Relaxed surfaces of Zr4C3Y2N3 (P21/m)

Miller indices refer to the conventional cell with roughly a = 6.7 Å, b = 3.4 Å, c = 14.3 Å, beta = 90.0°. A slab's termination, or an adsorbate's site, needn't be the most stable one. Unless it was free, the lattice is the bulk crystal's, which may come from another functional.

A (001) slab (6 C, 6 N, 4 Y and 8 Zr atoms), relaxed in r2SCAN:
24
Lattice="3.3555 0 0 0 6.7124 0 0 0 27.1254" pbc="T T F"
Y 2.517 2.518 7.698
Y 2.517 5.872 7.693
N 0.839 0.839 7.787
N 0.839 4.195 7.804
Zr 0.839 0.839 10.066
C 2.517 2.525 10.095
Zr 0.839 4.195 10.075
C 2.517 5.865 10.085
C 0.839 0.851 12.406
Zr 2.517 2.496 12.404
N 0.839 4.184 12.402
Zr 2.517 5.89 12.4
Zr 0.839 0.823 14.725
N 2.517 2.528 14.723
Zr 0.839 4.217 14.721
C 2.517 5.862 14.72
C 0.839 0.847 17.04
C 0.839 4.187 17.031
Zr 2.517 2.518 17.05
Zr 2.517 5.874 17.059
N 2.517 2.517 19.321
N 2.517 5.873 19.339
Y 0.839 0.84 19.432
Y 0.839 4.195 19.427

A (001) slab with H added as an adsorbate (12 C, 1 H, 12 N, 8 Y and 16 Zr atoms), relaxed in r2SCAN with the first 24 atoms held:
49
Lattice="6.7111 0 0 0 6.7124 0 0 0 27.1254" pbc="T T F"
Y 2.517 2.518 6.448
Y 5.872 2.518 6.448
Y 2.517 5.872 6.443
Y 5.872 5.872 6.443
N 0.839 0.839 6.537
N 4.194 0.839 6.537
N 0.839 4.195 6.554
N 4.194 4.195 6.554
Zr 0.839 0.839 8.816
Zr 4.194 0.839 8.816
C 2.517 2.525 8.845
C 5.872 2.525 8.845
Zr 0.839 4.195 8.825
Zr 4.194 4.195 8.825
C 2.517 5.865 8.835
C 5.872 5.865 8.835
C 0.839 0.851 11.156
C 4.194 0.851 11.156
Zr 2.517 2.496 11.154
Zr 5.872 2.496 11.154
N 0.839 4.184 11.152
N 4.194 4.184 11.152
Zr 2.517 5.89 11.15
Zr 5.872 5.89 11.15
Zr 0.832 0.827 13.468
Zr 4.201 0.827 13.468
N 2.517 2.528 13.472
N 5.872 2.528 13.48
Zr 0.832 4.212 13.461
Zr 4.201 4.212 13.461
C 2.517 5.863 13.475
C 5.872 5.862 13.468
Zr 2.517 5.872 15.691
C 0.848 0.838 15.801
C 4.186 0.838 15.801
Zr 2.517 2.517 15.793
Zr 5.872 2.517 15.752
C 0.848 4.195 15.791
C 4.186 4.195 15.791
Zr 5.872 5.874 15.805
N 2.517 2.519 18.088
N 5.872 2.518 18.132
N 5.872 5.873 18.105
Y 0.809 0.87 18.173
Y 4.224 0.87 18.173
Y 0.809 4.165 18.167
Y 4.224 4.165 18.166
N 2.517 5.875 18.477
H 2.518 5.852 19.514

A (001) slab with H added as an adsorbate (12 C, 1 H, 12 N, 8 Y and 16 Zr atoms), relaxed in r2SCAN with the first 24 atoms held:
49
Lattice="6.7111 0 0 0 6.7124 0 0 0 27.1254" pbc="T T F"
Y 2.517 2.518 6.448
Y 5.872 2.518 6.448
Y 2.517 5.872 6.443
Y 5.872 5.872 6.443
N 0.839 0.839 6.537
N 4.194 0.839 6.537
N 0.839 4.195 6.554
N 4.194 4.195 6.554
Zr 0.839 0.839 8.816
Zr 4.194 0.839 8.816
C 2.517 2.525 8.845
C 5.872 2.525 8.845
Zr 0.839 4.195 8.825
Zr 4.194 4.195 8.825
C 2.517 5.865 8.835
C 5.872 5.865 8.835
C 0.839 0.851 11.156
C 4.194 0.851 11.156
Zr 2.517 2.496 11.154
Zr 5.872 2.496 11.154
N 0.839 4.184 11.152
N 4.194 4.184 11.152
Zr 2.517 5.89 11.15
Zr 5.872 5.89 11.15
N 2.522 2.531 13.45
N 5.867 2.531 13.45
Zr 0.839 0.822 13.493
Zr 4.194 0.824 13.495
Zr 0.839 4.217 13.494
Zr 4.194 4.215 13.496
C 2.514 5.863 13.472
C 5.875 5.863 13.472
C 4.194 0.824 15.778
C 0.839 0.853 15.789
Zr 2.499 2.517 15.839
Zr 5.89 2.517 15.839
C 0.839 4.182 15.779
C 4.194 4.21 15.769
Zr 2.502 5.875 15.859
Zr 5.887 5.875 15.859
N 2.587 2.518 17.954
N 5.802 2.518 17.954
N 2.501 5.873 18.097
N 5.888 5.873 18.097
Y 4.194 0.843 18.193
Y 4.194 4.193 18.188
Y 0.839 0.9 18.352
Y 0.839 4.136 18.35
H 0.839 2.518 20.015

A (001) slab (12 C, 12 N, 8 Y and 16 Zr atoms), relaxed in r2SCAN with the first 24 atoms held:
48
Lattice="6.7111 0 0 0 6.7124 0 0 0 27.1254" pbc="T T F"
Y 2.517 2.518 6.448
Y 5.872 2.518 6.448
Y 2.517 5.872 6.443
Y 5.872 5.872 6.443
N 0.839 0.839 6.537
N 4.194 0.839 6.537
N 0.839 4.195 6.554
N 4.194 4.195 6.554
Zr 0.839 0.839 8.816
Zr 4.194 0.839 8.816
C 2.517 2.525 8.845
C 5.872 2.525 8.845
Zr 0.839 4.195 8.825
Zr 4.194 4.195 8.825
C 2.517 5.865 8.835
C 5.872 5.865 8.835
C 0.839 0.851 11.156
C 4.194 0.851 11.156
Zr 2.517 2.496 11.154
Zr 5.872 2.496 11.154
N 0.839 4.184 11.152
N 4.194 4.184 11.152
Zr 2.517 5.89 11.15
Zr 5.872 5.89 11.15
Zr 0.839 0.823 13.479
Zr 4.194 0.823 13.479
N 2.517 2.528 13.476
N 5.872 2.528 13.477
Zr 0.839 4.217 13.476
Zr 4.194 4.217 13.476
C 2.517 5.862 13.474
C 5.872 5.862 13.472
C 0.839 0.847 15.793
C 4.195 0.847 15.793
Zr 2.517 2.517 15.803
Zr 5.872 2.517 15.801
C 0.839 4.187 15.783
C 4.195 4.187 15.783
Zr 2.517 5.874 15.811
Zr 5.872 5.874 15.812
N 2.517 2.517 18.072
N 5.873 2.517 18.078
N 2.517 5.873 18.096
N 5.873 5.872 18.09
Y 0.839 0.84 18.186
Y 4.195 0.84 18.186
Y 0.839 4.194 18.181
Y 4.195 4.194 18.181
